Relaxed crystal structures

Cs2In2(Te4O10)(TeO3)2 (P-1), relaxed in r2SCAN:
{"group": "P-1", "cell": {"a": 5.831, "b": 7.849, "c": 11.349, "alpha": 79.27, "beta": 89.44, "gamma": 70.03}, "sites": [["Cs", "2i", 0.1743, 0.6128, 0.3385], ["In", "1a", 0, 0, 0], ["In", "1f", 0.5, 0, 0.5], ["Te", "2i", 0.0721, 0.8276, 0.6524], ["Te", "2i", 0.2191, 0.5136, 0.9206], ["Te", "2i", 0.4856, 0.0227, 0.1655], ["O", "2i", 0.1108, 0.4708, 0.1016], ["O", "2i", 0.1683, 0.222, 0.4278], ["O", "2i", 0.1724, 0.7611, 0.9194], ["O", "2i", 0.2278, 0.5778, 0.7341], ["O", "2i", 0.2413, 0.127, 0.9025], ["O", "2i", 0.2761, 0.8928, 0.1477], ["O", "2i", 0.2884, 0.8168, 0.5296], ["O", "2i", 0.4076, 0.0775, 0.6733]]}
